Relaxed surfaces of Zr3N4 (R-3m)

Miller indices refer to the conventional cell with roughly a = 3.5 Å, c = 27.5 Å. A slab's termination, or an adsorbate's site, needn't be the most stable one. Unless it was free, the lattice is the bulk crystal's, which may come from another functional.

A (0001) slab (8 N and 6 Zr atoms), relaxed in PBEsol:
14
Lattice="3.5011 0 0 -1.7505 3.032 0 0 0 30.937" pbc="T T F"
N 0 0 7.496
Zr 1.751 1.011 7.962
N 1.751 1.011 9.979
Zr 0 0 10.967
N 0 2.021 11.981
Zr 0 2.021 14.029
N 0 0 14.449
N 0 2.021 16.488
Zr 0 0 16.908
N 0 0 18.956
Zr 0 2.021 19.97
N 1.751 1.011 20.958
Zr 1.751 1.011 22.975
N 0 2.021 23.441
